Relaxed structures from a DFT study of S on Te's site at the coherent twin boundary on (111) in ZnTe (F-43m)

They can include metastable forms and reference structures, such as a clean host or a free molecule. Learned potentials proposed many of the starting structures, and made any amorphous part.

A guest at one site (STe119Zn120), relaxed in r2SCAN:
240
Lattice="12.9704 -7.4884 0 0 14.9769 0 0 0 35.3345" pbc="T T T"
Zn 10.818 -3.75 0.008
Zn 0.003 0 -0.001
Zn 4.323 0 -0.001
Zn 2.163 3.741 -0.001
Zn 6.478 3.739 0.008
Zn 2.163 11.241 0.008
Te 6.491 -3.747 2.637
Te 0.001 0 2.65
Te 4.324 0 2.65
Te 8.652 -0.003 2.637
Te 2.162 3.743 2.65
Te 10.804 3.742 2.637
Te 0.001 7.493 2.637
Te 4.324 7.493 2.637
Te 8.643 7.485 2.637
Te 10.827 -3.755 2.661
Te 6.468 3.734 2.661
Te 2.162 11.253 2.661
Zn 8.652 -4.996 3.523
Zn 6.49 -1.251 3.518
Zn 10.815 -1.251 3.523
Zn 8.643 2.492 3.523
Zn 2.162 6.245 3.518
Zn 6.481 6.238 3.523
Zn 10.805 6.238 3.518
Zn 0 9.99 3.523
Zn 4.325 9.99 3.523
Zn 2.162 -1.224 3.564
Zn 0.022 2.484 3.564
Zn 4.303 2.484 3.564
Te 6.49 -1.251 6.162
Te 2.162 -1.208 6.225
Te 10.816 -1.249 6.17
Te 0.035 2.476 6.225
Te 4.289 2.476 6.225
Te 8.642 2.491 6.17
Te 12.968 2.503 6.17
Te 2.162 6.246 6.162
Te 6.478 6.239 6.17
Te 10.804 6.238 6.162
Te 4.326 9.992 6.17
Te 8.652 9.979 6.17
Zn 8.652 -2.499 7.049
Zn 8.642 4.99 7.048
Zn 2.162 8.742 7.049
Zn 4.326 -2.489 7.056
Zn 6.481 1.243 7.056
Zn 10.809 1.248 7.057
Zn 0.007 4.991 7.056
Zn 4.317 4.991 7.056
Zn 12.968 4.999 7.056
Zn 6.486 8.737 7.057
Zn 10.814 8.731 7.056
Zn 2.162 1.248 7.29
Te 10.873 -6.243 9.708
Te 8.655 -2.501 9.705
Te 4.294 -2.438 9.708
S 2.161 1.249 9.707
Te 6.42 1.245 9.708
Te 10.808 1.249 9.713
Te 0.035 4.939 9.708
Te 4.288 4.939 9.708
Te 8.638 4.988 9.705
Te 2.161 8.747 9.705
Te 6.485 8.737 9.713
Te 0.029 12.539 9.708
Zn 2.161 -1.025 10.508
Zn 0.192 2.386 10.508
Zn 4.131 2.386 10.508
Zn 8.681 -5.004 10.584
Zn 6.49 -1.251 10.586
Zn 10.836 -1.271 10.584
Zn 8.612 2.485 10.584
Zn 2.161 6.247 10.586
Zn 6.457 6.217 10.584
Zn 10.803 6.238 10.585
Zn 0.006 10.021 10.584
Zn 4.316 10.021 10.584
Te 10.817 -1.25 13.228
Te 2.161 -1.209 13.173
Te 6.484 -1.247 13.233
Te 0.032 2.478 13.173
Te 4.29 2.478 13.173
Te 8.639 2.49 13.228
Te 12.968 2.506 13.228
Te 2.161 6.241 13.233
Te 6.475 6.238 13.228
Te 10.808 6.241 13.233
Te 4.325 9.995 13.228
Te 8.653 9.979 13.228
Zn 10.834 -3.759 14.074
Zn 6.492 -3.742 14.111
Zn 0.006 0.004 14.109
Zn 4.316 0.005 14.109
Zn 8.649 -0.007 14.111
Zn 2.161 3.737 14.109
Zn 6.458 3.73 14.074
Zn 10.8 3.746 14.111
Zn 0.004 7.495 14.111
Zn 4.318 7.495 14.111
Zn 8.644 7.482 14.111
Zn 2.161 11.264 14.074
Te 10.821 -3.751 16.732
Te 6.472 3.737 16.732
Te 2.161 11.248 16.732
Te 6.488 -3.745 16.759
Te 0 0.001 16.755
Te 4.322 0.001 16.755
Te 8.649 -0.002 16.759
Te 2.161 3.743 16.755
Te 10.804 3.744 16.759
Te 0 7.493 16.759
Te 4.322 7.493 16.759
Te 8.643 7.486 16.759
Zn 10.808 -6.24 17.637
Zn 4.323 -2.495 17.637
Zn 8.659 -2.503 17.631
Zn 2.161 1.249 17.642
Zn 6.484 1.248 17.637
Zn 10.808 1.248 17.644
Zn 0 4.993 17.637
Zn 4.322 4.993 17.637
Zn 8.634 4.986 17.631
Zn 6.484 8.737 17.644
Zn 2.161 8.751 17.631
Zn -0.001 12.481 17.637
Te 10.808 -6.24 20.286
Te 4.323 -2.496 20.286
Te 8.651 -2.499 20.282
Te 2.161 1.248 20.29
Te 6.485 1.248 20.286
Te 10.808 1.248 20.292
Te 0 4.992 20.286
Te 4.323 4.992 20.286
Te 8.642 4.989 20.282
Te 2.161 8.742 20.282
Te 6.485 8.736 20.292
Te 0 12.481 20.286
Zn 8.648 -4.993 21.174
Zn 2.161 -1.249 21.174
Zn 6.488 -1.25 21.167
Zn 10.809 -1.249 21.174
Zn -0.001 2.496 21.174
Zn 4.323 2.496 21.174
Zn 8.645 2.496 21.174
Zn 2.161 6.244 21.167
Zn 6.484 6.239 21.174
Zn 10.805 6.238 21.167
Zn 0 9.985 21.174
Zn 4.323 9.986 21.174
Te 8.647 -4.993 23.823
Te 2.162 -1.249 23.823
Te 6.486 -1.249 23.818
Te 10.809 -1.249 23.823
Te 0 2.496 23.822
Te 4.323 2.496 23.822
Te 8.646 2.495 23.823
Te 2.162 6.241 23.818
Te 6.485 6.239 23.823
Te 10.808 6.239 23.818
Te 0 9.984 23.823
Te 4.323 9.984 23.823
Zn 6.485 -3.744 24.713
Zn 10.809 -3.745 24.713
Zn 4.325 -0.001 24.712
Zn 8.646 -0.001 24.713
Zn 2.162 3.745 24.712
Zn 6.485 3.743 24.713
Zn 10.808 3.744 24.713
Zn 0.001 7.488 24.713
Zn 4.323 7.488 24.713
Zn 8.647 7.487 24.713
Zn 12.969 7.487 24.712
Zn 2.162 11.232 24.713
Te 6.486 -3.745 27.372
Te 10.81 -3.745 27.372
Te 4.325 -0.001 27.372
Te 8.647 -0.001 27.372
Te 2.162 3.744 27.372
Te 6.485 3.743 27.372
Te 10.809 3.744 27.372
Te 0.001 7.488 27.372
Te 4.323 7.488 27.372
Te 8.648 7.487 27.372
Te 2.162 11.232 27.372
Te 0 14.975 27.372
Zn 8.648 -4.993 28.261
Zn 2.162 -1.248 28.261
Zn 6.487 -1.249 28.264
Zn 10.81 -1.249 28.261
Zn 0.001 2.495 28.261
Zn 4.324 2.495 28.261
Zn 8.647 2.495 28.261
Zn 2.162 6.24 28.264
Zn 6.485 6.239 28.261
Zn 10.809 6.239 28.264
Zn 0.001 9.984 28.261
Zn 4.324 9.984 28.261
Te 8.649 -4.994 30.909
Te 6.488 -1.25 30.913
Te 2.162 -1.249 30.909
Te 10.811 -1.25 30.909
Te 0.001 2.495 30.909
Te 4.324 2.495 30.909
Te 8.646 2.494 30.909
Te 2.162 6.242 30.913
Te 6.485 6.239 30.909
Te 10.807 6.238 30.913
Te 0.001 9.985 30.909
Te 4.324 9.985 30.909
Zn 10.81 -6.241 31.796
Zn 4.324 -2.496 31.796
Zn 8.651 -2.499 31.797
Zn 2.163 1.247 31.795
Zn 6.485 1.247 31.796
Zn 10.809 1.247 31.791
Zn 0.001 4.991 31.796
Zn 4.324 4.991 31.796
Zn 8.644 4.989 31.797
Zn 2.163 8.739 31.797
Zn 6.486 8.736 31.791
Zn 0.001 12.481 31.796
Te 10.811 -6.242 34.446
Te 4.325 -2.495 34.446
Te 8.656 -2.501 34.448
Te 2.162 1.247 34.444
Te 6.485 1.246 34.446
Te 10.809 1.247 34.438
Te 0.002 4.991 34.446
Te 4.323 4.991 34.446
Te 8.64 4.987 34.448
Te 2.162 8.745 34.448
Te 6.486 8.736 34.438
Te 0 12.482 34.446
Zn 6.489 -3.746 35.324
Zn 8.65 -0.003 35.324
Zn 10.807 3.743 35.324
Zn 0.002 7.49 35.324
Zn 4.324 7.49 35.324
Zn 8.646 7.486 35.324

A guest at one site (STe119Zn120), relaxed in r2SCAN:
240
Lattice="12.9704 -7.4884 0 0 14.9769 0 0 0 35.3345" pbc="T T T"
Zn 4.324 0.025 0.033
Zn 2.184 3.732 0.033
Zn 6.463 3.731 0.033
Te 6.487 -3.741 2.639
Te 10.811 -3.747 2.639
Te 0.003 0.002 2.636
Te 8.644 0.002 2.636
Te 10.807 3.742 2.64
Te 0.004 7.488 2.64
Te 4.324 7.486 2.636
Te 8.644 7.488 2.64
Te 2.161 11.236 2.639
Te 4.323 0.043 2.693
Te 2.199 3.723 2.693
Te 6.448 3.723 2.694
Zn 8.647 -4.992 3.525
Zn 2.168 -1.247 3.519
Zn 6.479 -1.246 3.519
Zn 10.807 -1.247 3.51
Zn 0.004 2.501 3.52
Zn 8.643 2.501 3.52
Zn 2.161 6.234 3.519
Zn 6.487 6.234 3.52
Zn 10.811 6.242 3.51
Zn 0 9.985 3.525
Zn 4.324 9.983 3.51
Zn 4.324 2.497 3.761
Te 8.647 -4.992 6.171
Te 2.192 -1.191 6.161
Te 6.455 -1.191 6.161
Te 10.802 -1.244 6.155
Te 0.065 2.494 6.162
S 4.324 2.497 6.168
Te 8.582 2.494 6.162
Te 2.195 6.186 6.161
Te 6.452 6.185 6.162
Te 10.816 6.245 6.156
Te 0 9.985 6.171
Te 4.324 9.977 6.156
Zn 10.844 -6.232 7.041
Zn 8.623 -2.47 7.041
Zn 12.968 -2.495 7.031
Zn 10.774 1.257 7.041
Zn 2.355 1.359 6.97
Zn 6.293 1.359 6.97
Zn 4.323 4.773 6.97
Zn 8.65 4.993 7.031
Zn 2.172 8.703 7.041
Zn 6.475 8.703 7.041
Zn 0.025 12.507 7.042
Zn 4.324 12.479 7.031
Te 2.195 1.268 9.647
Te 6.452 1.268 9.647
Te 4.324 4.953 9.647
Te 10.817 -6.236 9.697
Te 8.639 -2.491 9.697
Te 12.964 -2.492 9.689
Te 10.8 1.253 9.697
Te 8.653 4.996 9.689
Te 2.162 8.727 9.697
Te 6.485 8.727 9.697
Te 0.008 12.486 9.697
Te 4.323 12.474 9.689
Zn 8.647 -4.992 10.578
Zn 2.173 -1.229 10.559
Zn 6.474 -1.229 10.559
Zn 10.803 -1.245 10.582
Zn 0.022 2.496 10.559
Zn 4.323 2.496 10.619
Zn 8.625 2.497 10.559
Zn 2.173 6.221 10.559
Zn 6.474 6.222 10.56
Zn 10.814 6.244 10.582
Zn 0 9.984 10.578
Zn 4.323 9.979 10.582
Te 8.647 -4.992 13.224
Te 2.164 -1.24 13.212
Te 6.483 -1.24 13.212
Te 10.809 -1.248 13.227
Te 0.008 2.494 13.212
Te 4.324 2.496 13.249
Te 8.639 2.494 13.212
Te 2.168 6.235 13.212
Te 6.479 6.235 13.212
Te 10.809 6.24 13.227
Te 0 9.985 13.224
Te 4.323 9.985 13.227
Zn 6.485 -3.737 14.102
Zn 10.815 -3.748 14.102
Zn 0.002 0.001 14.107
Zn 4.323 -0.005 14.115
Zn 8.645 0.001 14.107
Zn 2.158 3.747 14.116
Zn 6.489 3.747 14.116
Zn 10.802 3.74 14.102
Zn 0.006 7.485 14.102
Zn 4.323 7.486 14.107
Zn 8.64 7.485 14.102
Zn 2.161 11.24 14.102
Te 6.485 -3.742 16.753
Te 10.811 -3.745 16.753
Te 0.001 0 16.756
Te 4.324 -0.002 16.763
Te 8.647 0 16.756
Te 2.16 3.745 16.763
Te 6.487 3.745 16.763
Te 10.807 3.743 16.753
Te 0.002 7.487 16.753
Te 4.324 7.488 16.756
Te 8.645 7.487 16.753
Te 2.162 11.235 16.753
Zn 10.807 -6.241 17.64
Zn 8.648 -2.497 17.639
Zn 12.969 -2.495 17.645
Zn 2.161 1.248 17.645
Zn 6.486 1.248 17.645
Zn 10.81 1.247 17.64
Zn 4.324 4.993 17.645
Zn 8.649 4.993 17.645
Zn 2.162 8.738 17.639
Zn 6.485 8.738 17.64
Zn -0.001 12.48 17.64
Zn 4.323 12.479 17.645
Te 10.808 -6.24 20.29
Te 4.323 -2.497 20.294
Te 8.647 -2.496 20.29
Te 2.162 1.248 20.294
Te 6.485 1.248 20.294
Te 10.809 1.248 20.29
Te -0.001 4.993 20.294
Te 4.324 4.993 20.294
Te 8.648 4.993 20.294
Te 2.162 8.737 20.29
Te 6.485 8.737 20.29
Te 0 12.481 20.29
Zn 8.647 -4.992 21.177
Zn 2.161 -1.249 21.178
Zn 6.486 -1.249 21.178
Zn 10.807 -1.247 21.178
Zn -0.001 2.496 21.178
Zn 4.323 2.496 21.18
Zn 8.648 2.496 21.178
Zn 2.161 6.242 21.178
Zn 6.485 6.242 21.178
Zn 10.81 6.241 21.178
Zn 0 9.985 21.177
Zn 4.323 9.983 21.178
Te 8.647 -4.992 23.826
Te 2.161 -1.248 23.827
Te 6.486 -1.248 23.827
Te 10.808 -1.248 23.827
Te 0 2.496 23.827
Te 4.324 2.496 23.828
Te 8.647 2.496 23.827
Te 2.162 6.241 23.827
Te 6.485 6.241 23.828
Te 10.809 6.241 23.827
Te 0 9.985 23.826
Te 4.323 9.984 23.827
Zn 6.485 -3.744 24.717
Zn 10.809 -3.744 24.717
Zn 0 0 24.721
Zn 4.323 -0.001 24.718
Zn 8.647 0 24.721
Zn 2.161 3.745 24.718
Zn 6.486 3.745 24.718
Zn 10.808 3.744 24.717
Zn 0 7.488 24.717
Zn 4.323 7.489 24.721
Zn 8.647 7.488 24.717
Zn 2.162 11.233 24.717
Te 6.485 -3.743 27.376
Te 10.81 -3.745 27.376
Te 4.324 0 27.377
Te 8.649 -0.001 27.381
Te 2.162 3.744 27.377
Te 6.485 3.744 27.377
Te 10.808 3.744 27.376
Te 0.001 7.488 27.376
Te 4.324 7.491 27.381
Te 8.646 7.488 27.376
Te 12.969 7.487 27.381
Te 2.162 11.234 27.376
Zn 8.647 -4.992 28.263
Zn 2.162 -1.247 28.268
Zn 6.485 -1.247 28.268
Zn 10.812 -1.25 28.269
Zn 0.001 2.496 28.268
Zn 4.324 2.496 28.266
Zn 8.647 2.496 28.268
Zn 2.162 6.24 28.268
Zn 6.485 6.24 28.268
Zn 10.805 6.238 28.27
Zn 0 9.985 28.263
Zn 4.324 9.989 28.269
Te 8.647 -4.992 30.91
Te 10.817 -1.253 30.918
Te 2.161 -1.247 30.916
Te 6.486 -1.247 30.916
Te 0.001 2.495 30.916
Te 4.324 2.496 30.914
Te 8.646 2.495 30.916
Te 2.163 6.24 30.916
Te 6.484 6.24 30.916
Te 10.801 6.236 30.918
Te 0 9.985 30.91
Te 4.324 9.994 30.918
Zn 4.324 -2.487 31.812
Zn 8.65 -2.496 31.795
Zn 2.163 1.249 31.802
Zn 6.484 1.249 31.802
Zn 10.81 1.246 31.795
Zn 0.008 4.988 31.813
Zn 4.324 4.99 31.802
Zn 8.639 4.988 31.813
Zn 12.968 4.992 31.795
Zn 2.163 8.739 31.795
Zn 6.484 8.739 31.795
Zn 10.807 8.735 31.795
Te 8.651 -2.497 34.442
Te 10.812 1.245 34.442
Te 12.966 4.991 34.443
Te 2.163 8.741 34.442
Te 6.484 8.741 34.442
Te 10.806 8.733 34.442
Te 4.324 -2.475 34.466
Te 2.163 1.249 34.452
Te 6.484 1.249 34.452
Te 0.018 4.982 34.466
Te 4.324 4.991 34.452
Te 8.629 4.982 34.466
Zn 6.486 -3.739 35.327
Zn 10.813 -3.747 35.326
Zn 8.649 -0.001 35.326
Zn 10.805 3.741 35.327
Zn 0.005 7.487 35.327
Zn 4.324 7.491 35.325
Zn 8.643 7.487 35.327
Zn 12.968 7.487 35.326
Zn 2.161 11.238 35.326

A guest at one site (STe119Zn120), relaxed in r2SCAN:
240
Lattice="12.9704 -7.4884 0 0 14.9769 0 0 0 35.3345" pbc="T T T"
Te 6.486 -3.739 2.642
Te 10.813 -3.747 2.642
Te -0.001 -0.001 2.64
Te 4.324 -0.001 2.64
Te 8.648 -0.001 2.64
Te 2.162 3.744 2.64
Te 6.486 3.744 2.64
Te 10.805 3.741 2.642
Te 0.005 7.486 2.642
Te 4.324 7.489 2.64
Te 8.643 7.486 2.642
Te 2.162 11.238 2.642
Zn 8.647 -4.992 3.521
Zn 2.161 -1.243 3.533
Zn 6.486 -1.243 3.533
Zn 10.811 -1.249 3.522
Zn 0.005 2.492 3.533
Zn 4.324 2.496 3.519
Zn 8.643 2.492 3.533
Zn 2.167 6.238 3.533
Zn 6.48 6.238 3.533
Zn 10.807 6.239 3.522
Zn 0 9.984 3.521
Zn 4.324 9.986 3.522
Te 8.647 -4.993 6.169
Te 2.163 -1.236 6.183
Te 6.485 -1.237 6.183
Te 10.81 -1.249 6.169
Te 0.011 2.491 6.183
Te 4.324 2.496 6.17
Te 8.637 2.491 6.183
Te 2.172 6.234 6.183
Te 6.476 6.234 6.183
Te 10.808 6.239 6.169
Te 0 9.984 6.169
Te 4.324 9.986 6.169
Zn 10.81 -6.24 7.057
Zn 4.324 -2.495 7.059
Zn 8.646 -2.495 7.057
Zn 10.808 1.248 7.057
Zn 2.18 1.258 7.096
Zn 6.467 1.258 7.096
Zn 0.001 4.992 7.059
Zn 4.324 4.971 7.096
Zn 8.646 4.992 7.059
Zn 2.162 8.735 7.057
Zn 6.485 8.735 7.057
Zn 0.001 12.482 7.057
Te 10.811 -6.24 9.714
Te 4.324 -2.493 9.714
Te 8.646 -2.495 9.714
Te 10.807 1.248 9.714
Te 0.004 4.99 9.714
Te 8.644 4.99 9.714
Te 2.162 8.734 9.714
Te 6.485 8.734 9.714
Te 0.002 12.482 9.714
Te 2.198 1.269 9.765
Te 6.449 1.269 9.765
Te 4.324 4.95 9.765
Zn 8.647 -4.993 10.601
Zn 10.812 -1.25 10.594
Zn 2.158 -1.242 10.6
Zn 6.489 -1.242 10.6
Zn 0.004 2.49 10.6
Zn 8.643 2.49 10.6
Zn 2.169 6.24 10.6
Zn 6.478 6.24 10.6
Zn 10.806 6.238 10.594
Zn 0 9.984 10.601
Zn 4.324 9.988 10.594
Zn 4.323 2.496 10.83
Te 8.647 -4.993 13.245
Te 10.815 -1.252 13.238
Te 2.195 -1.194 13.24
Te 6.453 -1.193 13.24
Te 0.064 2.496 13.24
S 4.324 2.496 13.236
Te 8.583 2.496 13.24
Te 2.194 6.184 13.24
Te 6.454 6.184 13.24
Te 10.803 6.236 13.238
Te 0 9.984 13.245
Te 4.324 9.991 13.238
Zn 4.324 0.222 14.036
Zn 2.354 3.633 14.036
Zn 6.293 3.632 14.036
Zn 10.842 -3.755 14.112
Zn 6.478 -3.711 14.112
Zn 8.649 -0.001 14.11
Zn 10.776 3.733 14.113
Zn 0.026 7.464 14.112
Zn 4.324 7.489 14.109
Zn 8.621 7.464 14.112
Zn 2.17 11.266 14.112
Zn -0.001 14.976 14.11
Te 4.324 0.038 16.703
Te 2.196 3.724 16.703
Te 6.452 3.724 16.703
Te 10.816 -3.751 16.758
Te 6.488 -3.736 16.758
Te 0.001 0 16.76
Te 8.647 0 16.76
Te 10.802 3.737 16.758
Te 0.009 7.485 16.758
Te 4.324 7.487 16.76
Te 8.638 7.485 16.758
Te 2.16 11.241 16.758
Zn 4.324 -2.466 17.603
Zn 8.655 -2.494 17.641
Zn 10.811 1.24 17.641
Zn 2.168 1.251 17.639
Zn 6.479 1.251 17.639
Zn 0.027 4.977 17.603
Zn 4.324 4.985 17.639
Zn 8.621 4.977 17.603
Zn 12.963 4.994 17.641
Zn 2.168 8.741 17.641
Zn 6.48 8.741 17.641
Zn 10.807 8.729 17.641
Te 4.324 -2.482 20.262
Te 8.651 -2.497 20.288
Te 2.163 1.248 20.285
Te 6.485 1.248 20.285
Te 10.812 1.245 20.288
Te 0.013 4.985 20.262
Te 4.324 4.991 20.285
Te 8.635 4.985 20.262
Te 12.967 4.991 20.288
Te 2.163 8.74 20.288
Te 6.484 8.74 20.288
Te 10.806 8.733 20.288
Zn 8.647 -4.993 21.173
Zn 10.821 -1.256 21.16
Zn 2.162 -1.248 21.167
Zn 6.486 -1.248 21.167
Zn 0 2.495 21.167
Zn 4.324 2.496 21.172
Zn 8.647 2.495 21.167
Zn 2.162 6.24 21.167
Zn 6.485 6.24 21.167
Zn 10.797 6.233 21.16
Zn 0 9.984 21.173
Zn 4.324 9.998 21.16
Te 8.647 -4.993 23.821
Te 10.814 -1.251 23.812
Te 2.162 -1.248 23.816
Te 6.485 -1.248 23.816
Te 0 2.496 23.816
Te 4.324 2.496 23.819
Te 8.647 2.496 23.816
Te 2.162 6.24 23.816
Te 6.486 6.24 23.816
Te 10.804 6.237 23.812
Te 0 9.984 23.821
Te 4.324 9.99 23.812
Zn 6.485 -3.744 24.709
Zn 10.81 -3.745 24.709
Zn 4.324 -0.001 24.708
Zn 8.65 -0.002 24.702
Zn 2.162 3.744 24.708
Zn 6.486 3.744 24.708
Zn 10.808 3.744 24.709
Zn 0.001 7.487 24.709
Zn 4.324 7.492 24.702
Zn 8.646 7.487 24.709
Zn 12.968 7.486 24.702
Zn 2.162 11.233 24.709
Te 6.485 -3.744 27.367
Te 10.809 -3.744 27.367
Te -0.001 -0.001 27.363
Te 4.324 -0.001 27.367
Te 8.648 -0.001 27.363
Te 2.162 3.744 27.367
Te 6.486 3.744 27.367
Te 10.809 3.744 27.367
Te 0 7.488 27.367
Te 4.324 7.489 27.363
Te 8.647 7.488 27.367
Te 2.162 11.233 27.367
Zn 8.647 -4.993 28.257
Zn 2.161 -1.248 28.256
Zn 6.487 -1.248 28.256
Zn 10.809 -1.248 28.257
Zn 0 2.495 28.256
Zn 4.324 2.496 28.256
Zn 8.648 2.495 28.256
Zn 2.163 6.241 28.256
Zn 6.485 6.241 28.256
Zn 10.809 6.24 28.257
Zn 0 9.984 28.257
Zn 4.324 9.984 28.257
Te 8.647 -4.993 30.905
Te 2.161 -1.248 30.904
Te 6.486 -1.248 30.904
Te 10.809 -1.248 30.904
Te 0 2.495 30.904
Te 4.324 2.496 30.904
Te 8.647 2.495 30.904
Te 2.162 6.241 30.904
Te 6.485 6.241 30.904
Te 10.809 6.24 30.904
Te 0 9.984 30.905
Te 4.324 9.984 30.904
Zn 10.809 -6.241 31.791
Zn 4.324 -2.496 31.788
Zn 8.648 -2.497 31.791
Zn 2.162 1.248 31.79
Zn 6.485 1.248 31.79
Zn 10.809 1.248 31.791
Zn 0.001 4.992 31.788
Zn 4.324 4.992 31.79
Zn 8.647 4.992 31.788
Zn 2.162 8.737 31.791
Zn 6.485 8.737 31.791
Zn 0 12.48 31.791
Te 4.324 -2.496 34.438
Te 8.649 -2.497 34.441
Te 2.162 1.248 34.439
Te 6.485 1.248 34.439
Te 10.81 1.247 34.441
Te 0.001 4.992 34.438
Te 4.324 4.992 34.439
Te 8.647 4.992 34.438
Te 12.969 4.992 34.441
Te 2.162 8.738 34.441
Te 6.485 8.738 34.441
Te 10.808 8.735 34.441
Zn 6.486 -3.742 35.327
Zn 10.811 -3.746 35.327
Zn 0 0 35.325
Zn 4.324 -0.001 35.325
Zn 8.647 0 35.325
Zn 2.162 3.744 35.325
Zn 6.486 3.744 35.325
Zn 10.807 3.743 35.327
Zn 0.002 7.487 35.327
Zn 4.324 7.488 35.325
Zn 8.645 7.487 35.327
Zn 2.162 11.235 35.327
